Relaxed structures from a DFT study of HF adsorbed on TiN(111), with a full layer of NH in the places of the next N

They can include metastable forms and reference structures, such as a clean host or a free molecule. Learned potentials proposed many of the starting structures, and made any amorphous part.

A slab (FH13N48O12Ti48), relaxed in r2SCAN+rVV10 with the first 48 atoms held:
122
Lattice="10.3475 0 0 -5.1737 8.9612 0 0 0 27" pbc="T T F"
O 1.725 0 5
O 6.898 0 5
O -0.862 1.494 5
O 4.311 1.494 5
O 1.725 2.987 5
O 6.898 2.987 5
O -0.862 4.481 5
O 4.311 4.481 5
O -3.449 5.974 5
O 1.725 5.974 5
O -0.862 7.468 5
O 4.311 7.468 5
Ti 3.449 0 5.95
Ti 8.623 0 5.95
Ti 0.862 1.494 5.95
Ti 6.036 1.494 5.95
Ti -1.725 2.987 5.95
Ti 3.449 2.987 5.95
Ti 0.862 4.481 5.95
Ti 6.036 4.481 5.95
Ti -1.725 5.974 5.95
Ti 3.449 5.974 5.95
Ti -4.311 7.468 5.95
Ti 0.862 7.468 5.95
N 0 0 7.17
N 5.174 0 7.17
N 2.587 1.494 7.17
N 7.761 1.494 7.17
N 0 2.987 7.17
N 5.174 2.987 7.17
N -2.587 4.481 7.17
N 2.587 4.481 7.17
N 0 5.974 7.17
N 5.174 5.974 7.17
N -2.587 7.468 7.17
N 2.587 7.468 7.17
Ti 1.725 0 8.389
Ti 6.898 0 8.389
Ti -0.862 1.494 8.389
Ti 4.311 1.494 8.389
Ti 1.725 2.987 8.389
Ti 6.898 2.987 8.389
Ti -0.862 4.481 8.389
Ti 4.311 4.481 8.389
Ti -3.449 5.974 8.389
Ti 1.725 5.974 8.389
Ti -0.862 7.468 8.389
Ti 4.311 7.468 8.389
N 3.45 0 9.611
N 8.623 0.001 9.609
N 0.862 1.496 9.61
N 6.035 1.493 9.611
N -1.725 2.989 9.611
N 3.449 2.986 9.612
N 0.862 4.482 9.611
N 6.036 4.479 9.61
N -1.724 5.975 9.612
N 3.449 5.974 9.609
N -4.311 7.468 9.609
N 0.863 7.468 9.612
Ti 0 0.004 10.829
Ti 5.169 -0.001 10.842
Ti 2.584 1.494 10.835
Ti 7.761 1.494 10.833
Ti 0.001 2.988 10.835
Ti 5.175 2.988 10.835
Ti 2.587 4.482 10.832
Ti 7.757 4.482 10.837
Ti -0.005 5.976 10.841
Ti 5.173 5.972 10.829
Ti -2.585 7.469 10.836
Ti 2.595 7.468 10.834
N 1.727 0.004 12.048
N 6.9 0.001 12.048
N -3.446 5.971 12.048
N 1.726 5.974 12.048
N 4.314 7.468 12.047
N -0.861 1.494 12.051
N 4.309 1.492 12.054
N 1.725 2.987 12.052
N 6.899 2.988 12.052
N -0.865 4.483 12.054
N 4.312 4.481 12.051
N -0.869 7.468 12.063
Ti 6.025 7.471 13.242
Ti 3.455 0.005 13.301
Ti 8.625 0.005 13.284
Ti 0.863 1.493 13.289
Ti 6.043 1.501 13.284
Ti -1.722 2.997 13.287
Ti 3.452 2.984 13.287
Ti 0.869 4.483 13.284
Ti 6.037 4.489 13.289
Ti -1.719 5.978 13.302
Ti 3.451 5.976 13.285
Ti 0.87 7.472 13.278
N 5.186 0.008 14.347
N 0.012 5.968 14.347
N 2.585 1.494 14.362
N 7.763 1.494 14.354
N 0.002 2.987 14.354
N 5.175 2.989 14.354
N -2.588 4.481 14.361
N 2.589 4.482 14.354
N 5.179 5.981 14.352
N -2.565 7.468 14.404
N 2.589 7.468 14.353
N -5.168 8.956 14.352
H -3.088 7.463 15.278
H 2.583 1.467 15.376
H 7.754 1.487 15.369
H -0.002 2.986 15.368
H 5.17 2.972 15.368
H -2.591 4.491 15.376
H 2.58 4.47 15.369
H 0.03 5.973 15.362
H 5.145 5.969 15.367
H 2.561 7.46 15.367
H 5.146 8.949 15.367
H 0.03 8.951 15.362
H -1.429 7.468 15.766
F -1.078 7.47 16.659

A slab (FH13N48O12Ti48), relaxed in rev-vdW-DF2 with the first 48 atoms held:
122
Lattice="10.362 0 0 -5.181 8.9737 0 0 0 27.0378" pbc="T T F"
O 1.727 0 5.007
O 6.908 0 5.007
O -0.863 1.496 5.007
O 4.317 1.496 5.007
O 1.727 2.991 5.007
O 6.908 2.991 5.007
O -0.863 4.487 5.007
O 4.317 4.487 5.007
O -3.454 5.982 5.007
O 1.727 5.982 5.007
O -0.863 7.479 5.007
O 4.317 7.479 5.007
Ti 3.454 0 5.958
Ti 8.635 0 5.958
Ti 0.863 1.496 5.958
Ti 6.045 1.496 5.958
Ti -1.727 2.991 5.958
Ti 3.454 2.991 5.958
Ti 0.863 4.487 5.958
Ti 6.045 4.487 5.958
Ti -1.727 5.982 5.958
Ti 3.454 5.982 5.958
Ti -4.317 7.479 5.958
Ti 0.863 7.479 5.958
N 0 0 7.18
N 5.181 0 7.18
N 2.591 1.496 7.18
N 7.772 1.496 7.18
N 0 2.991 7.18
N 5.181 2.991 7.18
N -2.591 4.487 7.18
N 2.591 4.487 7.18
N 0 5.982 7.18
N 5.181 5.982 7.18
N -2.591 7.479 7.18
N 2.591 7.479 7.18
Ti 1.727 0 8.401
Ti 6.908 0 8.401
Ti -0.863 1.496 8.401
Ti 4.317 1.496 8.401
Ti 1.727 2.991 8.401
Ti 6.908 2.991 8.401
Ti -0.863 4.487 8.401
Ti 4.317 4.487 8.401
Ti -3.454 5.982 8.401
Ti 1.727 5.982 8.401
Ti -0.863 7.479 8.401
Ti 4.317 7.479 8.401
N 3.455 0 9.625
N 8.635 0.001 9.622
N 0.864 1.498 9.623
N 6.044 1.495 9.625
N -1.727 2.993 9.625
N 3.454 2.991 9.625
N 0.863 4.488 9.625
N 6.045 4.486 9.623
N -1.727 5.984 9.625
N 3.454 5.982 9.622
N -4.317 7.479 9.623
N 0.864 7.479 9.625
Ti 0 0.005 10.845
Ti 7.772 1.497 10.848
Ti 2.591 4.489 10.848
Ti 5.181 5.981 10.845
Ti 2.599 7.479 10.849
Ti 5.177 0 10.857
Ti 2.588 1.497 10.852
Ti 0.001 2.992 10.851
Ti 5.182 2.993 10.851
Ti 7.769 4.489 10.853
Ti -0.004 5.985 10.857
Ti -2.589 7.48 10.852
N 1.73 0.004 12.065
N 6.91 0.001 12.064
N -0.862 1.497 12.067
N 4.315 1.494 12.071
N 1.728 2.991 12.068
N 6.909 2.993 12.069
N -0.866 4.49 12.07
N 4.318 4.487 12.067
N -3.451 5.98 12.065
N 1.729 5.982 12.064
N -0.871 7.479 12.078
N 4.321 7.479 12.063
Ti 3.46 0.003 13.318
Ti 8.636 0.004 13.299
Ti 0.864 1.494 13.304
Ti 6.052 1.502 13.3
Ti -1.725 3.001 13.303
Ti 3.456 2.987 13.302
Ti 0.87 4.488 13.3
Ti 6.045 4.494 13.304
Ti -1.722 5.986 13.319
Ti 3.455 5.984 13.299
Ti 0.871 7.482 13.292
Ti 6.032 7.48 13.257
N 5.195 0.009 14.372
N 2.589 1.495 14.388
N 7.774 1.496 14.38
N 0.002 2.991 14.38
N 5.183 2.993 14.38
N -2.592 4.488 14.388
N 2.593 4.488 14.38
N 0.014 5.975 14.372
N 5.187 5.99 14.379
N -2.566 7.478 14.434
N 2.593 7.479 14.378
N -5.175 8.967 14.379
H -3.127 7.475 15.295
H 2.586 1.472 15.412
H 7.766 1.49 15.404
H 0 2.992 15.404
H 5.179 2.977 15.404
H -2.595 4.498 15.412
H 2.584 4.479 15.404
H 0.025 5.99 15.396
H 5.151 5.978 15.402
H 2.567 7.472 15.402
H 0.025 8.957 15.396
H 5.151 8.965 15.402
H -1.476 7.476 15.804
F -1.106 7.477 16.707

A slab (FH13N48O12Ti48), relaxed in vdW-DF2 with the first 48 atoms held:
122
Lattice="10.6041 0 0 -5.3021 9.1834 0 0 0 27.6696" pbc="T T F"
O 1.768 0 5.124
O 7.069 0 5.124
O -0.883 1.531 5.124
O 4.418 1.531 5.124
O 1.768 3.061 5.124
O 7.069 3.061 5.124
O -0.883 4.592 5.124
O 4.418 4.592 5.124
O -3.535 6.122 5.124
O 1.768 6.122 5.124
O -0.883 7.653 5.124
O 4.418 7.653 5.124
Ti 3.534 0 6.098
Ti 8.837 0 6.098
Ti 0.883 1.531 6.098
Ti 6.186 1.531 6.098
Ti -1.768 3.061 6.098
Ti 3.534 3.061 6.098
Ti 0.883 4.592 6.098
Ti 6.186 4.592 6.098
Ti -1.768 6.122 6.098
Ti 3.534 6.122 6.098
Ti -4.418 7.653 6.098
Ti 0.883 7.653 6.098
N 0 0 7.348
N 5.302 0 7.348
N 2.651 1.531 7.348
N 7.953 1.531 7.348
N 0 3.061 7.348
N 5.302 3.061 7.348
N -2.651 4.592 7.348
N 2.651 4.592 7.348
N 0 6.122 7.348
N 5.302 6.122 7.348
N -2.651 7.653 7.348
N 2.651 7.653 7.348
Ti 1.768 0 8.597
Ti 7.069 0 8.597
Ti -0.883 1.531 8.597
Ti 4.418 1.531 8.597
Ti 1.768 3.061 8.597
Ti 7.069 3.061 8.597
Ti -0.883 4.592 8.597
Ti 4.418 4.592 8.597
Ti -3.535 6.122 8.597
Ti 1.768 6.122 8.597
Ti -0.883 7.653 8.597
Ti 4.418 7.653 8.597
N 3.536 0 9.849
N 8.837 0.001 9.845
N 0.884 1.532 9.846
N 6.185 1.53 9.848
N -1.768 3.063 9.848
N 3.534 3.06 9.849
N 0.883 4.593 9.848
N 6.186 4.591 9.846
N -1.767 6.124 9.849
N 3.534 6.122 9.845
N -4.417 7.653 9.846
N 0.884 7.653 9.849
Ti 0 0.005 11.095
Ti 5.297 0.001 11.111
Ti 2.648 1.532 11.104
Ti 7.954 1.531 11.1
Ti 0.002 3.062 11.102
Ti 5.304 3.063 11.102
Ti 2.651 4.595 11.1
Ti 7.95 4.594 11.105
Ti -0.005 6.124 11.111
Ti 5.302 6.12 11.095
Ti -2.647 7.654 11.106
Ti 2.661 7.654 11.102
N 1.77 0.004 12.343
N 7.072 0.001 12.343
N -0.882 1.531 12.345
N 4.416 1.53 12.349
N 1.768 3.061 12.346
N 7.07 3.062 12.346
N -0.886 4.594 12.348
N 4.419 4.592 12.345
N -3.532 6.12 12.343
N 1.77 6.122 12.343
N 4.42 7.654 12.341
N -0.89 7.653 12.361
Ti 3.541 0.001 13.638
Ti 8.837 0.006 13.617
Ti 0.883 1.527 13.619
Ti 6.194 1.54 13.611
Ti -1.764 3.073 13.614
Ti 3.538 3.056 13.614
Ti 0.891 4.59 13.611
Ti 6.185 4.601 13.619
Ti -1.762 6.129 13.639
Ti 3.535 6.122 13.617
Ti 0.892 7.657 13.608
Ti 6.172 7.656 13.566
N 5.316 0.009 14.688
N 2.649 1.53 14.701
N 7.955 1.532 14.692
N 0.002 3.061 14.692
N 5.304 3.063 14.692
N -2.653 4.593 14.701
N 2.652 4.591 14.692
N 0.013 6.115 14.688
N 5.305 6.128 14.689
N -2.638 7.653 14.736
N 2.653 7.654 14.693
N -5.299 9.179 14.689
H 5.361 0.027 15.706
H 2.644 1.526 15.721
H 7.953 1.531 15.712
H -0.001 3.059 15.711
H 5.3 3.055 15.711
H 2.651 4.583 15.712
H 7.945 4.588 15.721
H 0.057 6.092 15.707
H 5.29 6.13 15.709
H -3.063 7.649 15.663
H 2.638 7.649 15.712
H 5.291 9.167 15.709
H -1.375 7.662 16.283
F -1.058 7.664 17.184
